Relaxed structures from a DFT study of interstitial H in a stack of amorphous Ta2O5 between TiN(001) electrodes

They can include metastable forms and reference structures, such as a clean host or a free molecule. Learned potentials proposed many of the starting structures, and made any amorphous part.

A periodic cell (HN65O100Ta40Ti65), relaxed in r2SCAN:
271
Lattice="10.79 0 0 0 10.79 0 -0.1678 -0.109 26.7477" pbc="T T T"
Ti 10.091 0.853 0.028
N 1.401 1.337 0.009
N 3.057 3.803 0.019
Ti 5.116 4.238 0.028
N 0.569 5.472 0.041
Ti 2.7 5.826 0.009
Ti 8.457 9.268 0.025
Ti 5.959 0.051 0.073
N 8.031 0.48 0.057
Ti 7.633 2.56 0.068
N 7.195 4.65 0.058
N 4.703 6.285 0.075
Ti 6.682 6.643 0.056
Ti 0.144 7.545 0.057
Ti 4.249 8.4 0.099
Ti 1.774 10.116 0.08
N 3.865 10.461 0.12
Ti 9.685 3.008 2.022
Ti 8.864 7.101 2.017
N 5.953 0.074 2.149
N 10.1 0.909 2.106
Ti 1.394 1.328 2.145
N 3.461 1.739 2.101
Ti 5.543 2.129 2.103
N 7.609 2.558 2.126
N 0.977 3.401 2.081
Ti 3.04 3.802 2.145
N 5.125 4.215 2.11
Ti 7.204 4.63 2.134
N 9.274 5.055 2.103
Ti 0.559 5.471 2.104
N 2.63 5.876 2.106
Ti 4.698 6.282 2.147
N 6.775 6.714 2.082
N 0.143 7.546 2.118
Ti 2.213 7.956 2.1
Ti 6.341 8.804 2.054
N 8.438 9.196 2.072
Ti 10.506 9.623 2.108
N 1.791 10.041 2.132
Ti 8.032 0.49 2.154
N 4.28 8.375 2.155
Ti 3.864 10.472 2.163
N 8.025 0.481 4.241
Ti 10.097 0.897 4.239
N 1.381 1.318 4.226
N 5.536 2.14 4.234
Ti 7.62 2.558 4.21
N 9.685 2.98 4.192
Ti 0.952 3.387 4.223
N 3.04 3.804 4.218
Ti 5.12 4.221 4.235
N 7.199 4.637 4.208
N 0.551 5.472 4.244
Ti 2.628 5.881 4.242
N 4.703 6.3 4.23
Ti 6.776 6.726 4.197
N 8.855 7.126 4.19
Ti 0.123 7.552 4.192
N 2.209 7.956 4.229
Ti 4.302 8.371 4.247
N 6.369 8.784 4.226
Ti 8.439 9.193 4.19
Ti 1.782 10.028 4.221
Ti 5.958 0.061 4.266
Ti 3.464 1.735 4.257
Ti 9.274 5.053 4.264
N 10.505 9.612 4.259
N 3.872 10.446 4.275
Ti 8.026 0.468 6.331
Ti 1.377 1.308 6.306
N 7.619 2.556 6.349
Ti 9.671 2.982 6.335
Ti 3.017 3.8 6.294
N 5.112 4.226 6.31
Ti 7.207 4.641 6.281
N 9.261 5.056 6.336
Ti 4.703 6.327 6.324
Ti 8.836 7.128 6.342
N 0.132 7.536 6.336
Ti 2.208 7.951 6.346
N 1.793 10.024 6.329
N 5.957 0.055 6.377
N 10.098 0.894 6.369
N 3.454 1.733 6.353
Ti 5.554 2.124 6.367
N 0.951 3.391 6.351
Ti 0.534 5.485 6.39
N 2.627 5.881 6.352
N 6.775 6.717 6.351
N 4.293 8.368 6.398
Ti 6.384 8.793 6.366
N 8.435 9.191 6.374
Ti 10.512 9.579 6.444
Ti 3.876 10.432 6.392
Ti 5.124 4.306 8.324
N 7.187 4.627 8.319
N 1.38 1.323 8.405
Ti 3.338 1.846 8.401
Ti 0.93 3.325 8.445
N 3.012 3.811 8.368
Ti 9.188 5.034 8.386
Ti 2.665 5.853 8.403
N 8.836 7.112 8.425
N 2.22 7.935 8.415
Ti 1.772 10.008 8.411
Ti 6.098 0.024 8.452
N 8.042 0.491 8.461
Ti 10.079 0.954 8.467
N 5.544 2.161 8.458
Ti 7.7 2.603 8.451
N 9.683 2.975 8.451
N 4.685 6.287 8.458
Ti 6.753 6.706 8.517
Ti 0.155 7.514 8.46
Ti 4.302 8.271 8.517
N 6.377 8.764 8.491
N 10.488 9.608 8.49
N 3.874 10.452 8.519
N 0.546 5.433 8.566
Ti 8.402 9.133 8.594
O 4.868 4.053 10.343
O 3.559 1.685 10.42
O 6.656 6.208 10.431
O 5.799 0.266 10.473
Ta 5.676 2.221 10.535
O 7.411 2.908 10.498
O 9.305 5.089 10.502
Ta 10.633 9.468 10.548
O 1.799 9.992 10.502
Ta 3.656 10.526 10.527
O 10.401 0.783 10.643
O 0.843 3.423 10.624
O 0.242 7.481 10.579
O 8.68 9.205 10.65
Ta 0.515 5.545 10.673
O 2.521 5.644 10.705
O 4.273 8.674 10.7
Ta 7.767 5.384 11.626
Ta 4.103 5.095 11.713
Ta 0.431 2.016 11.89
O 8.251 7.016 12.345
O 5.408 2.037 12.431
O 4.524 6.747 12.395
O 6.059 4.646 12.541
O 4.273 10.575 12.521
O 0.149 5.285 12.556
O 10.344 9.364 12.568
O 1.478 0.671 12.656
Ta 4.322 8.585 12.792
Ta 8.37 8.887 12.809
O 6.328 9.209 12.834
O 9.737 2.459 12.942
O 2.438 8.812 13.004
O 8.015 0.153 13.14
O 3.426 4.095 13.062
Ta 6.045 0.472 13.277
O 1.246 3.179 13.54
O 8.333 4.483 13.456
Ta 1.106 9.926 13.898
Ta 10.345 4.244 14.048
O 7.077 2.189 14.248
Ta 6.566 4.169 14.389
O 8.741 8.465 14.504
O 10.379 0.275 14.57
Ta 8.807 1.229 14.706
O 4.455 8.193 14.651
O 6.06 5.987 14.837
Ta 2.675 3.809 14.877
O 9.79 5.855 14.9
O 5.484 0.086 14.984
O 0.494 8.48 14.99
O 4.911 3.591 15.253
O 3.322 5.592 15.349
O 2.127 10.558 15.355
O 9.477 2.919 15.504
O 0.903 4.206 15.636
O 2.873 2.227 15.87
Ta 4.661 6.809 15.915
Ta 10.119 7.401 15.938
O 7.885 0.255 15.981
H 0.743 6.438 16.218
O 7.188 4.178 16.377
O 8.211 7.377 16.81
Ta 6.096 10.603 16.847
Ta 2.177 0.796 16.969
O 0.514 1.615 16.971
O 5.466 8.762 17.011
O 5.817 1.724 17.217
Ta 10.395 3.376 17.295
Ta 5.561 3.529 17.313
O 3.358 7.372 17.307
O 5.706 5.887 17.4
O 4.104 -0.062 17.481
O 9.35 5.026 17.465
Ta 7.666 5.899 17.667
O -0.044 7.854 17.744
O 3.734 3.891 17.777
O 1.898 9.791 17.944
Ta 3.693 8.918 18.242
O 1.041 4.063 18.258
O 7.247 10.476 18.386
O 10.121 10.358 18.568
O 9.512 2.725 18.792
O 2.362 1.617 18.873
O 6.122 3.717 19.102
Ta 0.478 8.894 19.18
Ta 2.599 3.785 19.279
O 7.838 6.441 19.481
O 4.985 8.978 19.676
Ta 8.597 10.421 19.712
O 2.468 8.218 19.772
O 2.746 5.46 19.991
O 9.407 8.647 20.067
O 6.058 1.101 20.368
O 0.371 7.192 20.414
O 1.117 10.45 20.445
O 3.862 2.863 20.513
O 9.789 4.908 20.526
Ta 9.288 6.701 20.722
Ta 2.197 1.066 20.764
O 9.23 1.062 20.76
O 1.247 3.014 20.818
Ta 9.442 2.994 20.775
Ta 5.759 2.915 20.94
O 7.389 9.684 21.028
Ta 5.551 10.125 21.035
O 7.697 3.257 21.127
O 3.722 0.131 21.208
Ta 2.206 6.878 21.259
O 5.617 4.547 22.088
O 3.845 6.527 22.151
O 1.146 5.463 22.258
O 8.827 6.841 22.494
O 1.522 1.392 22.645
O 10.008 3.06 22.641
O 5.545 1.987 22.675
O 1.891 8.111 22.695
O 5.444 9.205 22.676
O 10.375 9.848 22.72
Ta 1.365 3.686 22.811
O 3.137 3.93 23.052
Ta 4.652 5.35 23.447
Ta 0.489 0.138 23.712
O 5.883 6.682 24.241
Ta 5.392 1.911 24.532
Ta 9.016 6.952 24.489
O 7.879 8.561 24.487
Ta 5.899 8.76 24.482
Ta 9.335 3.029 24.619
O 0.679 3.431 24.621
O 9.011 5.003 24.576
Ta 2.111 7.811 24.572
O 9.934 1.058 24.686
O 7.5 2.472 24.683
O 2.82 6.04 24.663
O 0.05 7.39 24.657
O 5.852 -0.038 24.758
O 3.58 1.59 24.771
O 5.114 3.941 24.756
O 3.965 8.448 24.773
O 1.609 9.817 24.771
N 8.676 7.032 26.6
N 6.155 8.653 26.636
Ti 3.253 1.604 26.676
N 5.394 2.021 26.727
N 9.532 2.887 26.662
Ti 0.89 3.335 26.707
Ti 9.086 4.96 26.718
N 2.038 7.853 26.711
N 10.326 9.521 26.742

A periodic cell (HN65O100Ta40Ti65), relaxed in r2SCAN:
271
Lattice="10.79 0 0 0 10.79 0 -0.1678 -0.109 26.7477" pbc="T T T"
Ti 10.1 0.855 0.048
N 1.407 1.344 0.025
N 3.065 3.813 0.031
Ti 5.124 4.258 0.042
N 0.581 5.477 0.044
Ti 2.709 5.836 0.025
Ti 8.467 9.277 0.045
N 10.505 9.638 0.009
Ti 5.967 0.06 0.083
N 8.041 0.49 0.074
Ti 7.637 2.575 0.08
N 7.203 4.662 0.066
N 4.717 6.302 0.081
Ti 6.705 6.652 0.083
Ti 0.142 7.553 0.07
Ti 4.265 8.413 0.091
Ti 1.789 10.124 0.091
N 3.874 10.471 0.128
Ti 9.691 3.019 2.035
Ti 8.878 7.116 2.032
Ti 6.35 8.823 2.05
N 10.111 0.922 2.122
N 3.471 1.753 2.117
Ti 5.557 2.147 2.103
N 7.619 2.573 2.143
N 0.987 3.415 2.092
N 5.136 4.233 2.121
Ti 7.215 4.641 2.148
N 9.287 5.07 2.114
Ti 0.572 5.485 2.115
N 2.641 5.891 2.118
N 6.787 6.731 2.096
N 0.158 7.56 2.13
Ti 2.231 7.971 2.1
N 8.45 9.211 2.09
Ti 10.519 9.635 2.127
N 1.803 10.056 2.141
N 5.963 0.091 2.163
Ti 8.041 0.507 2.171
Ti 1.403 1.342 2.157
Ti 3.054 3.821 2.157
Ti 4.704 6.301 2.156
N 4.293 8.391 2.162
Ti 3.875 10.482 2.175
N 1.395 1.338 4.24
N 5.55 2.161 4.247
Ti 7.63 2.582 4.224
N 9.699 3.001 4.206
Ti 0.969 3.407 4.231
N 3.053 3.826 4.229
Ti 5.129 4.24 4.243
N 7.213 4.66 4.219
Ti 2.64 5.903 4.247
N 4.716 6.321 4.239
Ti 6.79 6.746 4.21
N 8.87 7.146 4.202
Ti 0.137 7.572 4.199
N 2.223 7.977 4.235
N 6.382 8.806 4.233
Ti 8.45 9.211 4.215
Ti 1.798 10.049 4.226
Ti 5.969 0.085 4.277
N 8.039 0.502 4.257
Ti 10.112 0.918 4.253
Ti 3.478 1.756 4.27
Ti 9.292 5.075 4.272
N 0.565 5.493 4.259
Ti 4.319 8.393 4.268
N 10.521 9.632 4.276
N 3.886 10.467 4.285
Ti 8.042 0.496 6.347
Ti 1.392 1.332 6.322
Ti 3.032 3.829 6.304
N 5.127 4.253 6.318
Ti 7.221 4.672 6.287
N 9.278 5.08 6.345
Ti 4.718 6.353 6.333
N 1.808 10.05 6.339
N 5.975 0.083 6.391
N 10.113 0.92 6.385
N 3.469 1.761 6.358
Ti 5.576 2.155 6.403
N 7.635 2.585 6.354
Ti 9.687 3.006 6.358
N 0.967 3.416 6.364
Ti 0.552 5.509 6.41
N 2.643 5.908 6.361
N 6.791 6.745 6.359
Ti 8.856 7.151 6.352
N 0.149 7.562 6.353
Ti 2.223 7.977 6.357
N 4.306 8.394 6.403
Ti 6.393 8.822 6.382
N 8.453 9.216 6.388
Ti 3.893 10.461 6.4
Ti 10.528 9.608 6.451
Ti 5.133 4.342 8.332
N 7.207 4.66 8.318
N 1.398 1.352 8.422
Ti 3.367 1.88 8.401
Ti 7.705 2.651 8.428
N 3.03 3.846 8.38
Ti 9.222 5.073 8.395
Ti 2.677 5.885 8.416
N 8.855 7.137 8.441
N 2.233 7.966 8.425
Ti 1.783 10.038 8.426
Ti 6.124 0.06 8.471
N 8.061 0.529 8.486
Ti 10.091 0.985 8.475
N 5.57 2.203 8.477
N 9.704 3.007 8.474
Ti 0.953 3.349 8.457
N 4.702 6.322 8.468
Ti 6.774 6.732 8.504
Ti 0.169 7.542 8.49
Ti 4.322 8.302 8.511
N 6.389 8.794 8.506
Ti 8.411 9.159 8.549
N 10.498 9.639 8.499
N 3.899 10.495 8.511
N 0.568 5.458 8.571
O 3.613 1.738 10.442
O 4.854 4.1 10.364
O 6.708 6.187 10.441
O 5.833 0.311 10.528
Ta 5.695 2.28 10.523
O 9.354 5.105 10.54
O 1.804 10.03 10.506
Ta 3.663 10.576 10.498
O 0.248 7.511 10.603
Ta 10.66 9.484 10.556
O 10.394 0.803 10.672
O 7.371 3.225 10.688
O 0.878 3.432 10.669
Ta 0.52 5.574 10.663
O 2.534 5.686 10.727
O 4.261 8.701 10.662
O 8.658 9.224 10.701
Ta 7.717 5.191 11.56
Ta 4.078 5.115 11.729
Ta 0.44 2.023 11.898
O 4.6 6.758 12.34
O 8.219 6.978 12.341
O 5.419 2.058 12.442
O 4.248 10.564 12.519
O 6.033 4.649 12.637
O 0.211 5.296 12.614
Ta 8.294 8.796 12.646
O 10.311 9.325 12.583
O 1.473 0.649 12.659
Ta 4.252 8.58 12.713
O 6.333 9.178 12.753
O 9.743 2.516 12.947
O 2.374 8.76 12.909
O 7.994 0.175 13.125
O 3.374 4.143 13.098
Ta 6.03 0.459 13.188
O 8.392 4.589 13.543
O 1.245 3.104 13.629
Ta 1.074 9.884 13.841
Ta 10.425 4.262 14.068
O 7.111 2.289 14.256
Ta 6.637 4.184 14.427
O 8.665 8.527 14.538
O 10.365 0.245 14.557
Ta 8.825 1.253 14.636
O 4.369 8.203 14.568
O 5.51 0.138 14.919
Ta 2.729 3.785 14.904
O 6.233 6.118 14.886
O 0.534 8.38 14.943
O 9.971 5.927 15.077
O 4.877 3.749 15.251
O 2.111 10.489 15.314
O 3.305 5.719 15.434
O 9.545 2.923 15.498
O 1.011 4.317 15.647
Ta 9.829 7.604 15.743
O 2.927 2.16 15.821
H 2.551 6.192 15.813
Ta 5.063 7.124 15.949
O 7.906 0.353 15.982
O 7.172 4.149 16.415
O 5.914 8.708 16.618
Ta 6.141 10.661 16.776
Ta 2.188 0.737 16.907
O 0.536 1.55 16.912
O 8.188 7.298 16.918
O 5.708 1.744 17.147
Ta 10.369 3.275 17.34
Ta 5.495 3.565 17.333
O 3.567 7.497 17.264
O 4.134 10.534 17.442
O 5.714 5.844 17.457
O -0.03 7.755 17.524
O 9.295 4.87 17.576
O 3.659 3.878 17.751
Ta 7.652 5.793 17.76
O 1.804 9.778 17.921
O 1.008 4.005 18.256
Ta 3.546 8.906 18.402
O 9.987 10.2 18.426
O 7.179 10.514 18.377
O 2.362 1.549 18.817
O 9.538 2.548 18.813
Ta 0.371 8.767 19.046
O 6.086 3.666 19.106
Ta 2.567 3.74 19.299
O 7.769 6.337 19.569
O 5.011 8.856 19.597
Ta 8.546 10.325 19.68
O 2.333 8.182 19.767
O 2.704 5.424 19.965
O 9.379 8.533 20.001
O 0.321 7.043 20.275
O 0.953 10.396 20.338
O 6.034 1.025 20.459
O 3.837 2.807 20.492
O 9.726 4.784 20.548
Ta 2.1 0.948 20.668
Ta 9.27 6.593 20.736
O 9.169 0.928 20.76
O 1.209 2.929 20.777
Ta 9.41 2.875 20.799
O 3.618 -0.062 20.947
O 7.331 9.487 20.907
Ta 5.709 2.886 20.999
Ta 5.529 10.049 21.004
O 7.663 3.146 21.128
Ta 2.099 6.78 21.317
O 5.589 4.529 22.072
O 3.784 6.477 22.11
O 1.087 5.374 22.241
O 8.873 6.802 22.509
O 1.544 1.32 22.599
O 9.992 2.942 22.642
O 5.466 1.993 22.705
O 1.81 8.041 22.694
O 5.42 9.274 22.683
O 10.362 9.828 22.741
Ta 1.366 3.571 22.806
O 3.111 3.893 23.038
Ta 4.632 5.367 23.459
Ta 0.48 0.125 23.721
O 5.841 6.699 24.177
Ta 9.027 6.942 24.511
O 7.873 8.533 24.469
Ta 5.901 8.785 24.519
Ta 5.378 1.919 24.578
Ta 9.329 3.01 24.644
O 0.691 3.381 24.606
O 9.036 4.986 24.584
O 2.856 6.036 24.639
Ta 2.118 7.809 24.61
O 9.931 1.04 24.712
O 7.492 2.475 24.686
O 0.056 7.393 24.681
O 5.86 -0.023 24.768
O 3.565 1.596 24.793
O 5.098 3.96 24.753
O 3.962 8.463 24.756
O 1.614 9.817 24.764
N 8.683 7.041 26.622
N 6.175 8.661 26.647
Ti 3.255 1.616 26.702
N 5.396 2.036 26.743
N 9.541 2.891 26.678
Ti 0.902 3.339 26.73
Ti 9.102 4.967 26.727
N 2.048 7.857 26.718

A periodic cell (HN65O100Ta40Ti65), relaxed in r2SCAN:
271
Lattice="10.79 0 0 0 10.79 0 -0.1678 -0.109 26.7477" pbc="T T T"
Ti 10.099 0.859 0.044
N 1.404 1.347 0.019
N 3.062 3.815 0.026
Ti 5.123 4.26 0.035
N 0.578 5.481 0.04
Ti 2.707 5.839 0.023
Ti 8.463 9.278 0.043
N 10.502 9.641 0.002
Ti 5.965 0.057 0.08
N 8.038 0.491 0.071
Ti 7.634 2.575 0.076
N 7.2 4.663 0.062
N 4.715 6.302 0.075
Ti 6.702 6.655 0.079
Ti 0.143 7.556 0.062
Ti 4.262 8.412 0.09
Ti 1.789 10.123 0.086
N 3.872 10.471 0.125
Ti 9.691 3.022 2.032
Ti 8.878 7.119 2.027
Ti 6.35 8.824 2.05
N 10.11 0.924 2.119
N 3.469 1.754 2.113
Ti 5.555 2.147 2.098
N 7.618 2.575 2.139
N 0.986 3.417 2.087
N 5.134 4.234 2.115
Ti 7.214 4.643 2.144
N 9.286 5.072 2.111
Ti 0.571 5.487 2.11
N 2.64 5.893 2.112
N 6.786 6.733 2.091
N 0.157 7.562 2.123
Ti 2.229 7.973 2.099
N 8.449 9.213 2.086
Ti 10.519 9.637 2.122
N 1.802 10.058 2.137
N 5.962 0.091 2.159
Ti 8.04 0.509 2.167
Ti 1.402 1.344 2.153
Ti 3.052 3.821 2.152
Ti 4.704 6.302 2.15
N 4.292 8.393 2.158
Ti 3.873 10.485 2.17
N 1.396 1.34 4.237
N 5.55 2.163 4.242
Ti 7.631 2.584 4.221
N 9.699 3.004 4.203
Ti 0.97 3.41 4.228
N 3.053 3.827 4.224
Ti 5.129 4.242 4.239
N 7.214 4.662 4.214
Ti 2.641 5.905 4.24
N 4.716 6.323 4.234
Ti 6.79 6.748 4.205
N 8.871 7.148 4.197
Ti 0.138 7.574 4.194
N 2.224 7.979 4.232
N 6.382 8.808 4.229
Ti 8.452 9.214 4.21
Ti 1.799 10.052 4.222
Ti 5.969 0.087 4.272
N 8.039 0.505 4.253
Ti 10.113 0.92 4.252
Ti 3.478 1.758 4.266
Ti 9.293 5.077 4.265
N 0.566 5.495 4.256
Ti 4.319 8.395 4.262
N 10.522 9.635 4.272
N 3.886 10.469 4.283
Ti 8.044 0.499 6.343
Ti 1.396 1.333 6.32
N 7.637 2.588 6.35
Ti 3.034 3.83 6.301
N 5.129 4.255 6.311
Ti 7.222 4.674 6.281
N 9.28 5.084 6.338
Ti 4.718 6.355 6.329
Ti 8.859 7.155 6.347
N 0.151 7.566 6.349
N 1.811 10.053 6.339
N 5.977 0.085 6.385
N 10.116 0.923 6.382
N 3.471 1.763 6.357
Ti 5.578 2.156 6.397
Ti 9.689 3.009 6.355
N 0.97 3.418 6.362
Ti 0.555 5.512 6.412
N 2.644 5.911 6.356
N 6.793 6.748 6.352
Ti 2.225 7.981 6.354
N 4.308 8.397 6.399
Ti 6.396 8.825 6.376
N 8.456 9.22 6.384
Ti 10.531 9.613 6.447
Ti 3.894 10.463 6.401
Ti 5.138 4.343 8.322
N 7.209 4.665 8.313
N 1.403 1.355 8.423
Ti 3.374 1.879 8.403
Ti 7.708 2.655 8.425
N 3.033 3.847 8.378
Ti 9.224 5.078 8.391
Ti 2.678 5.887 8.413
N 8.858 7.141 8.437
N 2.238 7.969 8.424
Ti 1.791 10.042 8.432
Ti 6.128 0.061 8.464
N 8.065 0.532 8.481
Ti 10.094 0.99 8.465
N 5.575 2.205 8.471
N 9.708 3.011 8.471
Ti 0.958 3.351 8.45
N 4.705 6.323 8.46
Ti 6.777 6.737 8.489
Ti 0.173 7.546 8.487
Ti 4.326 8.304 8.505
N 6.392 8.796 8.501
Ti 8.414 9.163 8.543
N 10.504 9.645 8.498
N 3.905 10.494 8.516
N 0.57 5.461 8.556
O 4.874 4.105 10.348
O 3.63 1.738 10.445
O 6.691 6.203 10.437
O 5.842 0.306 10.512
Ta 5.708 2.272 10.52
O 9.348 5.115 10.535
O 1.815 10.041 10.522
Ta 3.683 10.572 10.508
Ta 0.514 5.579 10.638
O 0.253 7.521 10.597
Ta 10.676 9.488 10.556
O 10.396 0.819 10.681
O 7.378 3.231 10.675
O 0.881 3.446 10.686
O 2.532 5.675 10.732
O 4.272 8.695 10.689
O 8.67 9.233 10.692
Ta 7.705 5.206 11.544
Ta 4.079 5.097 11.71
Ta 0.427 2.032 11.898
O 8.22 6.982 12.339
O 5.46 2.045 12.44
O 4.549 6.737 12.381
O 4.276 10.57 12.53
O 6.039 4.644 12.625
O 0.177 5.324 12.608
Ta 8.309 8.808 12.633
O 10.328 9.341 12.578
O 1.486 0.702 12.685
Ta 4.283 8.581 12.736
O 6.349 9.188 12.741
O 9.758 2.548 12.959
O 3.408 4.002 13.016
O 2.412 8.79 12.966
O 8.013 0.172 13.137
Ta 6.056 0.457 13.217
O 8.384 4.592 13.549
O 1.222 3.192 13.755
Ta 1.082 9.919 13.858
Ta 10.38 4.313 14.049
O 7.119 2.257 14.268
Ta 6.631 4.182 14.425
O 8.652 8.558 14.525
O 10.369 0.26 14.563
O 4.465 8.195 14.597
Ta 8.805 1.236 14.694
O 5.534 0.066 14.949
Ta 2.866 3.814 14.863
O 6.116 6.015 14.919
O 0.506 8.424 14.953
O 9.964 5.963 15.091
O 4.898 3.589 15.209
O 3.375 5.617 15.323
O 2.107 10.528 15.327
O 9.54 2.942 15.52
O 1.033 4.456 15.711
Ta 9.805 7.652 15.753
O 2.857 2.214 15.888
Ta 4.731 6.889 15.925
O 7.887 0.309 15.997
H 1.107 5.302 16.176
O 7.148 4.138 16.433
Ta 6.052 10.605 16.822
Ta 2.148 0.769 16.934
O 8.104 7.364 16.862
O 0.464 1.55 16.968
O 5.428 8.705 16.951
O 5.749 1.706 17.193
O 3.319 7.325 17.27
Ta 10.245 3.232 17.398
Ta 5.512 3.522 17.375
O 5.662 5.836 17.458
O -0.065 7.754 17.521
O 4.073 10.675 17.456
O 9.262 4.914 17.556
Ta 7.611 5.849 17.719
O 3.667 3.858 17.771
O 1.852 9.737 17.89
Ta 3.639 8.867 18.225
O 0.933 3.956 18.262
O 10.036 10.207 18.439
O 7.194 10.43 18.351
O 9.339 2.537 18.815
O 2.312 1.541 18.854
Ta 0.424 8.765 19.041
O 6.093 3.656 19.129
Ta 2.525 3.708 19.288
O 7.78 6.376 19.526
O 4.931 8.89 19.636
O 2.396 8.159 19.716
Ta 8.564 10.313 19.668
O 2.661 5.385 19.963
O 9.404 8.541 20.005
O 0.34 7.042 20.254
O 6.009 1.028 20.401
O 0.998 10.342 20.36
O 3.809 2.81 20.491
O 9.698 4.769 20.52
Ta 2.092 0.937 20.72
Ta 9.286 6.591 20.709
O 9.199 0.92 20.758
O 1.19 2.926 20.798
Ta 9.361 2.867 20.833
O 7.33 9.522 20.905
Ta 5.672 2.859 21.013
Ta 5.509 10.057 20.999
O 3.629 0.01 21.101
O 7.63 3.123 21.199
Ta 2.152 6.83 21.252
O 5.569 4.514 22.073
O 3.802 6.48 22.081
O 1.089 5.408 22.225
O 8.889 6.797 22.484
O 1.489 1.311 22.614
O 5.457 1.953 22.7
O 9.969 2.967 22.653
O 1.83 8.046 22.677
O 5.435 9.244 22.675
Ta 1.34 3.631 22.791
O 10.335 9.804 22.762
O 3.097 3.894 23.033
Ta 4.617 5.358 23.453
Ta 0.454 0.109 23.733
O 5.831 6.692 24.174
Ta 9.028 6.946 24.492
O 7.868 8.526 24.453
Ta 5.896 8.774 24.497
Ta 5.377 1.912 24.583
O 0.669 3.41 24.605
O 9.02 4.996 24.584
O 2.853 6.039 24.627
Ta 2.114 7.81 24.585
O 9.916 1.049 24.714
O 7.484 2.477 24.686
Ta 9.324 3.02 24.65
O 5.094 3.954 24.746
O 0.058 7.392 24.67
O 5.856 -0.033 24.764
O 3.563 1.594 24.792
O 3.96 8.463 24.756
O 1.615 9.811 24.764
N 8.682 7.044 26.608
N 6.172 8.661 26.639
Ti 3.25 1.617 26.696
N 5.393 2.035 26.739
N 9.537 2.895 26.682
Ti 0.899 3.345 26.717
Ti 9.097 4.973 26.727
N 2.047 7.858 26.708
